Relaxed surfaces of Sc3Hf5N8 (R-3m)

Miller indices refer to the conventional cell with roughly a = 6.4 Å, c = 15.7 Å. A slab's termination, or an adsorbate's site, needn't be the most stable one. Unless it was free, the lattice is the bulk crystal's, which may come from another functional.

A (01-12) slab with O added as an adsorbate (10 Hf, 16 N, 1 O and 6 Sc atoms), relaxed in RPBE with the first 16 atoms held:
33
Lattice="6.4475 0 0 0 6.4507 0 0 0 21.8634" pbc="T T F"
N 3.224 0.053 6.231
N 0 3.187 6.248
N 0 0.04 6.26
N 3.224 3.19 6.26
Hf 1.617 1.61 6.385
Hf 4.83 1.61 6.385
Sc 1.615 4.844 6.355
Sc 4.833 4.844 6.355
Hf 0 0.003 8.545
Sc 3.224 0.003 8.545
N 1.606 1.622 8.536
N 4.842 1.622 8.536
Hf 0 3.228 8.545
Hf 3.224 3.228 8.545
N 1.606 4.835 8.553
N 4.842 4.835 8.553
Sc 1.629 1.655 10.815
Sc 4.818 1.655 10.815
N 3.224 3.247 10.804
Hf 1.627 4.792 10.81
Hf 4.82 4.793 10.81
N 0 3.237 10.894
N 0 6.438 10.896
N 3.224 6.434 10.92
Hf 0 0.016 12.997
Hf 3.224 0.01 13.027
N 1.605 1.554 13.106
N 4.843 1.554 13.105
Sc 0 3.214 13.08
N 1.605 4.885 13.072
N 4.842 4.885 13.071
Hf 3.224 3.219 13.557
O 3.228 3.263 15.354

A (01-12) slab with O added as an adsorbate (10 Hf, 16 N, 1 O and 6 Sc atoms), relaxed in RPBE with the first 16 atoms held:
33
Lattice="6.4475 0 0 0 6.4507 0 0 0 21.8634" pbc="T T F"
N 1.632 1.595 6.218
N 4.815 1.595 6.218
N 1.627 4.856 6.221
N 4.82 4.856 6.221
Hf 0 0.006 6.395
Hf 3.224 0.009 6.385
Sc 0 3.223 6.353
Hf 3.224 3.221 6.395
Sc 1.612 1.614 8.539
Sc 4.836 1.614 8.539
N 3.224 3.239 8.539
Hf 1.612 4.84 8.539
Hf 4.836 4.84 8.539
N 0 6.44 8.538
N 3.224 6.432 8.524
N 0 3.247 8.553
Hf 0.034 0.007 10.807
Sc 3.191 0.015 10.825
N 1.6 1.63 10.776
Hf 0.035 3.219 10.825
Hf 3.192 3.227 10.806
N 4.841 1.621 10.912
N 1.61 4.839 10.897
N 4.845 4.835 10.858
N 6.418 0.022 13.041
Hf 4.823 1.605 13.03
N 3.255 3.214 13.04
N 6.41 3.219 13.039
N 3.266 0.022 13.08
Sc 4.829 4.849 13.051
Sc 1.623 4.852 13.083
Hf 1.611 1.62 13.55
O 1.583 1.659 15.351

A (01-12) slab with O added as an adsorbate (10 Hf, 16 N, 1 O and 6 Sc atoms), relaxed in RPBE with the first 16 atoms held:
33
Lattice="6.4475 0 0 0 6.4507 0 0 0 21.8634" pbc="T T F"
N 1.632 1.595 6.218
N 4.815 1.595 6.218
N 1.627 4.856 6.221
N 4.82 4.856 6.221
Hf 0 0.006 6.395
Hf 3.224 0.009 6.385
Sc 0 3.223 6.353
Hf 3.224 3.221 6.395
Sc 1.612 1.614 8.539
Sc 4.836 1.614 8.539
N 3.224 3.239 8.539
Hf 1.612 4.84 8.539
Hf 4.836 4.84 8.539
N 0 6.44 8.538
N 3.224 6.432 8.524
N 0 3.247 8.553
Hf 0 0.013 10.794
Sc 3.224 0.037 10.841
Hf 0 3.21 10.809
Hf 3.224 3.202 10.822
N 1.621 4.836 10.839
N 4.826 4.836 10.839
N 1.609 1.622 10.935
N 4.839 1.622 10.935
N 0 3.364 12.911
N 0 6.339 12.902
Sc 1.609 4.852 13.008
Sc 4.838 4.852 13.008
N 3.224 3.172 13.131
N 3.224 0.074 13.191
Hf 1.511 1.612 13.312
Hf 4.937 1.612 13.312
O 0 1.62 14.718

A (01-12) slab (10 Hf, 16 N and 6 Sc atoms), relaxed in RPBE with the first 16 atoms held:
32
Lattice="6.4475 0 0 0 6.4507 0 0 0 21.8634" pbc="T T F"
N 3.224 0.053 6.231
N 0 3.187 6.248
N 0 0.04 6.26
N 3.224 3.19 6.26
Hf 1.617 1.61 6.385
Hf 4.83 1.61 6.385
Sc 1.615 4.844 6.355
Sc 4.833 4.844 6.355
Hf 0 0.003 8.545
Sc 3.224 0.003 8.545
N 1.606 1.622 8.536
N 4.842 1.622 8.536
Hf 0 3.228 8.545
Hf 3.224 3.228 8.545
N 1.606 4.835 8.553
N 4.842 4.835 8.553
Sc 1.597 1.627 10.771
Sc 4.85 1.627 10.771
Hf 1.598 4.824 10.769
Hf 4.849 4.824 10.769
N 0 3.233 10.858
N 3.224 3.228 10.882
N 0 6.447 10.882
N 3.224 6.438 10.892
Hf 0 0.007 12.978
Hf 3.224 0.008 12.981
Sc 0 3.22 13.018
Hf 3.224 3.215 12.979
N 1.632 1.593 13.144
N 4.815 1.593 13.144
N 1.628 4.855 13.13
N 4.819 4.856 13.129

A (01-12) slab with OH added as an adsorbate (1 H, 10 Hf, 16 N, 1 O and 6 Sc atoms), relaxed in RPBE with the first 16 atoms held:
34
Lattice="6.4475 0 0 0 6.4507 0 0 0 21.8634" pbc="T T F"
N 3.224 0.053 6.231
N 0 3.187 6.248
N 0 0.04 6.26
N 3.224 3.19 6.26
Hf 1.617 1.61 6.385
Hf 4.83 1.61 6.385
Sc 1.615 4.844 6.355
Sc 4.833 4.844 6.355
Hf 0 0.003 8.545
Sc 3.224 0.003 8.545
N 1.606 1.622 8.536
N 4.842 1.622 8.536
Hf 0 3.228 8.545
Hf 3.224 3.228 8.545
N 1.606 4.835 8.553
N 4.842 4.835 8.553
Sc 1.622 1.652 10.791
Sc 4.827 1.651 10.79
Hf 1.619 4.8 10.783
Hf 4.829 4.799 10.782
N 0 3.235 10.876
N 3.224 3.237 10.9
N 0.001 6.443 10.886
N 3.224 6.437 10.9
Hf 0 0.015 12.966
Hf 3.225 0.007 12.986
Sc 0 3.221 13.036
N 1.622 1.578 13.115
N 4.83 1.574 13.102
N 1.617 4.875 13.076
N 4.83 4.873 13.082
Hf 3.225 3.217 13.305
O 3.245 3.292 15.309
H 3 2.705 16.032

A (01-12) slab with OH added as an adsorbate (1 H, 10 Hf, 16 N, 1 O and 6 Sc atoms), relaxed in RPBE with the first 16 atoms held:
34
Lattice="6.4475 0 0 0 6.4507 0 0 0 21.8634" pbc="T T F"
N 1.632 1.595 6.218
N 4.815 1.595 6.218
N 1.627 4.856 6.221
N 4.82 4.856 6.221
Hf 0 0.006 6.395
Hf 3.224 0.009 6.385
Sc 0 3.223 6.353
Hf 3.224 3.221 6.395
Sc 1.612 1.614 8.539
Sc 4.836 1.614 8.539
N 3.224 3.239 8.539
Hf 1.612 4.84 8.539
Hf 4.836 4.84 8.539
N 0 6.44 8.538
N 3.224 6.432 8.524
N 0 3.247 8.553
Hf 0.028 0 10.779
Sc 3.199 0.003 10.791
Hf 0.027 3.232 10.787
Hf 3.197 3.236 10.778
N 1.603 1.626 10.878
N 4.841 1.621 10.892
N 1.611 4.841 10.88
N 4.842 4.838 10.863
Hf 4.825 1.609 12.984
N 3.238 3.201 13.048
Sc 1.622 4.85 13.033
Sc 4.829 4.85 13.008
N 3.241 0.043 13.084
N 6.434 0.035 13.051
N 6.435 3.197 13.065
Hf 1.616 1.613 13.329
O 1.643 1.609 15.333
H 1.069 1.933 16.035

A (01-12) slab with Hf3N4Sc beyond the crystal's formula (13 Hf, 20 N and 7 Sc atoms), relaxed in r2SCAN:
40
Lattice="6.3798 0 0 0 6.3825 0 0 0 24.0425" pbc="T T F"
N 1.617 1.574 7.482
N 4.763 1.574 7.482
N 1.611 4.803 7.477
N 4.768 4.803 7.477
Hf 3.19 0.005 7.619
Sc 0 3.189 7.577
Hf 3.19 3.191 7.628
Hf 0 6.377 7.629
N 3.19 6.369 9.726
N 0 0.005 9.755
Sc 1.583 1.609 9.792
Sc 4.797 1.609 9.792
N 0 3.2 9.765
N 3.19 3.19 9.754
Hf 1.581 4.774 9.776
Hf 4.799 4.774 9.776
Hf 0 0.003 12.021
Sc 3.19 0.003 12.021
N 1.595 1.598 12.023
N 4.784 1.598 12.023
Hf 0 3.194 12.021
Hf 3.19 3.194 12.021
N 1.595 4.79 12.019
N 4.784 4.79 12.019
N 0 0 14.287
N 3.19 0.018 14.317
Hf 1.581 1.614 14.267
Hf 4.799 1.614 14.267
N 0 3.188 14.277
N 3.19 3.198 14.288
Sc 1.583 4.779 14.251
Sc 4.797 4.779 14.251
Hf 0 0.011 16.413
Hf 3.19 0 16.424
Hf 3.19 3.197 16.415
Sc 0 3.199 16.466
N 1.611 1.585 16.566
N 4.768 1.585 16.566
N 1.617 4.814 16.56
N 4.763 4.814 16.56

A (01-12) slab with Hf2N4Sc2 beyond the crystal's formula (12 Hf, 20 N and 8 Sc atoms), relaxed in r2SCAN:
40
Lattice="6.3798 0 0 0 6.3825 0 0 0 24.054" pbc="T T F"
N 0 0.044 7.512
N 3.19 0.045 7.512
N 0 3.145 7.492
N 3.19 3.155 7.512
Hf 1.59 1.604 7.618
Hf 4.79 1.604 7.618
Sc 1.593 4.788 7.575
Sc 4.787 4.788 7.575
N 1.599 1.597 9.727
N 4.781 1.597 9.727
Sc 0 3.22 9.8
Hf 3.19 3.23 9.798
N 1.593 4.791 9.755
N 4.787 4.791 9.755
Hf 0 6.355 9.797
Hf 3.19 6.359 9.793
N 0 0.008 12.027
N 3.19 0.005 12.017
Sc 1.595 1.602 12.027
Sc 4.785 1.602 12.027
N 0 3.2 12.037
N 3.19 3.197 12.027
Hf 1.595 4.794 12.027
Hf 4.785 4.794 12.027
N 1.591 1.607 14.327
N 4.789 1.607 14.327
Hf 0 3.228 14.261
Hf 3.19 3.232 14.257
N 1.597 4.796 14.298
N 4.783 4.796 14.298
Hf 0 6.357 14.256
Sc 3.19 6.368 14.254
Hf 1.6 1.601 16.436
Hf 4.779 1.601 16.436
N 0 0.049 16.542
N 0 3.159 16.542
N 3.19 3.16 16.542
Sc 1.597 4.799 16.479
Sc 4.783 4.799 16.479
N 3.19 0.06 16.562

A (01-12) slab with Hf6N8 beyond the crystal's formula (26 Hf, 40 N and 12 Sc atoms), relaxed in r2SCAN:
78
Lattice="9.0244 0 0 0.0038 9.0244 0 0 0 24.0425" pbc="T T F"
Sc 2.254 2.253 7.549
N 4.545 2.253 7.503
N 8.987 2.253 7.485
N 6.771 4.384 7.547
N 2.254 4.544 7.503
N 4.387 6.769 7.547
N 2.257 8.986 7.485
N 6.769 0.115 7.58
Hf 6.773 2.258 7.631
Hf 4.601 4.599 7.611
Hf 8.941 4.569 7.614
N 0.118 6.769 7.58
Hf 2.26 6.772 7.631
Hf 4.573 8.939 7.614
Hf 8.972 8.968 7.619
N 6.756 2.24 9.732
N 2.26 2.259 9.699
N 4.524 4.522 9.705
N 9.018 4.522 9.708
N 2.242 6.755 9.732
N 4.526 9.017 9.708
N 9.017 9.014 9.712
Sc 2.257 0.008 9.774
Sc 0.009 2.257 9.774
Hf 4.498 2.259 9.766
Hf 2.261 4.497 9.766
Sc 6.769 4.575 9.793
Sc 4.578 6.767 9.793
Hf 8.956 6.766 9.782
Hf 6.77 8.953 9.782
N 6.793 6.79 9.928
Hf 2.267 2.266 11.936
Hf 0.002 0.002 12.021
Hf 4.514 0.002 12.021
N 6.771 0.007 12.019
N 4.522 2.256 12.015
Sc 6.768 2.262 12.021
N 9.022 2.257 12.024
Hf 0.004 4.514 12.021
N 2.258 4.521 12.015
Hf 4.516 4.514 12.021
N 6.774 4.508 12.027
N 0.01 6.771 12.019
Sc 2.264 6.767 12.021
N 4.51 6.772 12.027
N 2.261 9.021 12.024
Hf 6.765 6.763 12.106
N 2.239 2.238 14.115
Sc 4.454 2.261 14.249
Sc 2.263 4.453 14.249
N 0.015 0.015 14.33
N 4.506 0.012 14.335
Hf 2.262 0.075 14.26
Hf 0.076 2.262 14.26
N 6.79 2.273 14.31
N 0.014 4.506 14.335
N 4.508 4.507 14.337
Hf 6.771 4.531 14.276
N 2.276 6.789 14.31
Hf 4.534 6.769 14.276
N 6.772 6.769 14.343
Sc 9.023 6.771 14.269
Sc 6.775 9.02 14.269
Hf 0.06 0.06 16.424
Hf 4.459 0.09 16.428
Hf 6.772 2.256 16.411
Hf 4.431 4.429 16.431
Hf 0.091 4.459 16.428
Hf 2.259 6.771 16.411
N 4.645 2.259 16.495
N 8.914 2.259 16.463
N 6.778 4.484 16.539
N 2.261 4.644 16.495
N 4.487 6.776 16.539
Sc 6.778 6.775 16.494
N 2.263 8.913 16.463
N 6.775 0.043 16.558
N 0.045 6.775 16.558

A (01-12) slab with Hf4N8Sc2 beyond the crystal's formula (24 Hf, 40 N and 14 Sc atoms), relaxed in r2SCAN:
78
Lattice="9.0244 0 0 0.0038 9.0244 0 0 0 24.054" pbc="T T F"
N 0.032 0.025 7.527
N 6.802 2.289 7.528
N 6.739 6.735 7.494
N 4.491 8.998 7.527
Sc 6.776 9.021 7.546
Hf 2.261 0.008 7.632
N 2.218 2.108 7.568
Hf 0.097 2.328 7.601
Sc 4.417 2.336 7.561
Hf 6.774 4.522 7.628
N 8.892 4.478 7.619
N 4.654 4.555 7.619
Sc 0.072 6.699 7.565
Hf 4.465 6.705 7.605
N 2.303 6.909 7.614
N 0.006 2.265 9.687
N 4.508 2.269 9.714
N 6.774 4.504 9.732
N 0.02 6.761 9.718
N 4.505 6.764 9.692
N 2.264 9.016 9.739
N 6.777 9.023 9.684
Hf 4.54 0.029 9.789
Hf 6.753 2.241 9.776
Sc 2.273 2.314 9.791
Hf 0.08 4.532 9.791
Hf 4.442 4.494 9.79
Hf 2.248 6.709 9.781
Sc 6.792 6.781 9.783
Hf 9.008 9.005 9.788
N 2.261 4.529 9.904
Hf 6.772 0.012 11.939
N 0.01 0.004 12.032
Sc 2.261 0.009 12.028
N 4.511 0.002 12.033
Sc 0.006 2.261 12.027
N 2.264 2.257 12.039
Hf 4.518 2.261 12.027
N 6.772 2.265 12.015
N 0.002 4.518 12.022
N 4.524 4.52 12.021
Sc 6.774 4.513 12.026
Hf 0.008 6.773 12.027
N 2.26 6.774 12.016
Sc 4.52 6.773 12.027
N 6.78 6.772 12.038
Hf 2.264 4.51 12.115
N 6.779 9.017 14.15
N 2.262 0.018 14.322
Hf 4.594 0.028 14.264
Sc 6.763 2.208 14.263
Hf 2.283 2.28 14.278
N 4.528 2.253 14.34
Hf 0.031 4.541 14.266
Hf 4.496 4.493 14.265
N 6.776 4.53 14.315
Sc 2.248 6.766 14.271
Hf 6.791 6.837 14.273
N 9.02 6.785 14.336
Hf 8.959 9.015 14.263
N 0.005 2.257 14.367
N 2.263 4.523 14.37
N 4.534 6.782 14.362
N 0.144 0.044 16.435
Hf 2.262 0 16.426
Hf 6.775 4.514 16.422
N 6.737 6.637 16.44
Hf 4.574 6.841 16.449
N 4.386 8.991 16.435
N 2.234 2.233 16.526
Sc 4.619 2.186 16.493
Hf 8.938 2.194 16.453
N 6.818 2.414 16.486
Sc 2.264 4.525 16.508
N 4.549 4.548 16.527
N 9.004 4.497 16.527
Sc 8.968 6.847 16.489
N 2.301 6.812 16.56

A (01-12) slab with Hf4N8Sc2 beyond the crystal's formula (24 Hf, 40 N and 14 Sc atoms), relaxed in r2SCAN:
78
Lattice="6.3825 0 0 0 12.7597 0 0 0 24.0425" pbc="T T F"
Sc 3.13 0 7.538
N 1.691 1.774 7.55
N 1.566 4.797 7.496
N 4.821 4.799 7.508
N 1.566 7.962 7.496
N 4.821 7.961 7.508
N 1.691 10.985 7.55
N 4.7 1.77 7.598
Hf 0.025 3.092 7.591
Hf 3.187 3.235 7.649
Hf 0.013 6.38 7.614
Sc 3.188 6.38 7.59
Hf 3.187 9.524 7.649
Hf 0.025 9.668 7.591
N 4.7 10.989 7.598
N 3.208 0 9.694
Hf 4.82 1.534 9.734
N 6.37 3.169 9.681
N 0.015 6.38 9.694
N 3.203 6.38 9.744
N 6.37 9.591 9.681
Hf 4.82 11.226 9.734
Sc 1.567 1.54 9.754
N 3.208 3.197 9.752
Sc 1.603 4.807 9.803
Hf 4.792 4.814 9.802
Hf 4.792 7.946 9.802
Sc 1.603 7.952 9.803
N 3.208 9.563 9.752
Sc 1.567 11.22 9.754
N 6.344 0 9.895
Hf 6.379 6.38 11.949
Hf 3.185 0 12.041
N 1.603 1.612 11.995
N 4.778 1.605 11.985
Sc 0.003 3.19 12.021
Hf 3.194 3.19 12.021
N 4.785 4.768 12.048
Hf 3.203 6.38 12.002
N 4.785 7.992 12.048
Sc 0.003 9.57 12.021
Hf 3.194 9.57 12.021
N 1.603 11.148 11.995
N 4.778 11.155 11.985
Hf 0.009 0 12.093
N 1.61 4.775 12.057
N 1.61 7.985 12.057
N 0.044 6.38 14.147
Hf 1.596 1.566 14.24
Sc 4.785 1.573 14.239
Hf 1.596 11.194 14.24
Sc 4.785 11.187 14.239
N 3.185 0 14.299
N 6.373 0 14.348
N 3.18 3.183 14.29
Hf 1.567 4.846 14.309
Sc 4.821 4.84 14.289
N 3.18 6.38 14.348
Hf 1.567 7.914 14.309
Sc 4.821 7.92 14.289
N 3.18 9.576 14.29
N 0.018 3.211 14.362
N 0.018 9.548 14.362
Hf 6.374 0 16.428
Hf 3.2 3.145 16.394
N 1.687 4.609 16.445
N 1.687 8.15 16.445
Hf 3.2 9.615 16.394
Sc 3.2 0 16.452
N 1.567 1.581 16.534
N 4.822 1.582 16.547
Hf 6.363 3.288 16.452
N 4.697 4.605 16.493
Sc 3.258 6.38 16.505
N 4.697 8.154 16.493
Hf 6.363 9.472 16.452
N 1.567 11.179 16.534
N 4.822 11.177 16.547

A (01-12) slab with Hf6N6Sc2 beyond the crystal's formula (26 Hf, 38 N and 14 Sc atoms), relaxed in r2SCAN:
78
Lattice="6.3825 0 0 0 12.7597 0 0 0 24.0425" pbc="T T F"
N 4.787 11.152 7.445
N 1.569 1.612 7.477
N 4.788 1.615 7.469
N 1.577 4.765 7.497
N 4.803 4.77 7.493
N 1.587 7.99 7.476
N 4.811 7.979 7.473
Sc 3.238 0.054 7.553
Hf 6.307 0.065 7.614
Hf 0.007 3.195 7.625
Hf 3.183 3.187 7.633
Hf 0.009 6.389 7.631
Sc 3.187 6.376 7.579
Hf 3.267 9.499 7.609
Hf 6.351 9.531 7.602
N 6.369 3.202 9.735
Hf 4.782 11.171 9.734
N 0.001 0.004 9.77
Sc 1.601 1.572 9.775
Hf 4.776 1.568 9.767
N 3.191 3.198 9.761
Sc 1.607 4.798 9.796
Hf 4.778 4.795 9.778
N 0.003 6.374 9.76
N 3.208 6.373 9.778
Sc 1.609 7.983 9.775
Hf 4.787 7.991 9.766
N 3.193 9.563 9.772
N 6.376 9.563 9.75
Sc 1.598 11.161 9.808
N 3.194 12.758 9.778
N 1.6 1.589 12.024
N 4.785 1.597 12.025
Sc 0.003 3.19 12.021
Hf 3.194 3.19 12.021
N 1.603 4.783 12.017
N 4.788 4.79 12.019
Hf 0.012 6.382 12.031
Hf 3.191 6.383 12.03
N 1.606 7.972 12.035
N 4.787 7.966 12.032
Sc 0.003 9.57 12.021
Hf 3.194 9.57 12.021
N 1.601 11.174 12.011
N 4.782 11.168 12.007
Hf 3.197 12.757 12.013
Hf 6.376 12.758 12.011
Sc 4.781 1.582 14.246
Sc 4.79 7.978 14.234
N 0.003 0.005 14.282
N 3.18 0.007 14.265
Hf 1.61 1.584 14.265
N 0.019 3.178 14.308
N 3.197 3.182 14.281
Hf 1.612 4.812 14.275
Sc 4.786 4.808 14.267
N 0.004 6.376 14.273
N 3.194 6.382 14.265
Hf 1.605 7.968 14.308
N 0.012 9.577 14.292
N 3.195 9.576 14.271
Hf 1.601 11.149 14.276
Sc 4.779 11.156 14.268
Hf 3.205 3.193 16.41
Hf 6.381 3.185 16.417
Hf 0.081 6.315 16.429
Hf 0.037 9.608 16.44
Hf 3.121 9.641 16.433
Hf 6.379 12.751 16.411
Sc 3.201 0.004 16.463
N 1.585 1.61 16.549
N 4.811 1.615 16.545
Sc 3.15 6.326 16.489
N 1.6 4.765 16.574
N 4.819 4.768 16.566
N 1.601 7.987 16.597
N 4.801 11.149 16.567
N 1.577 11.16 16.57
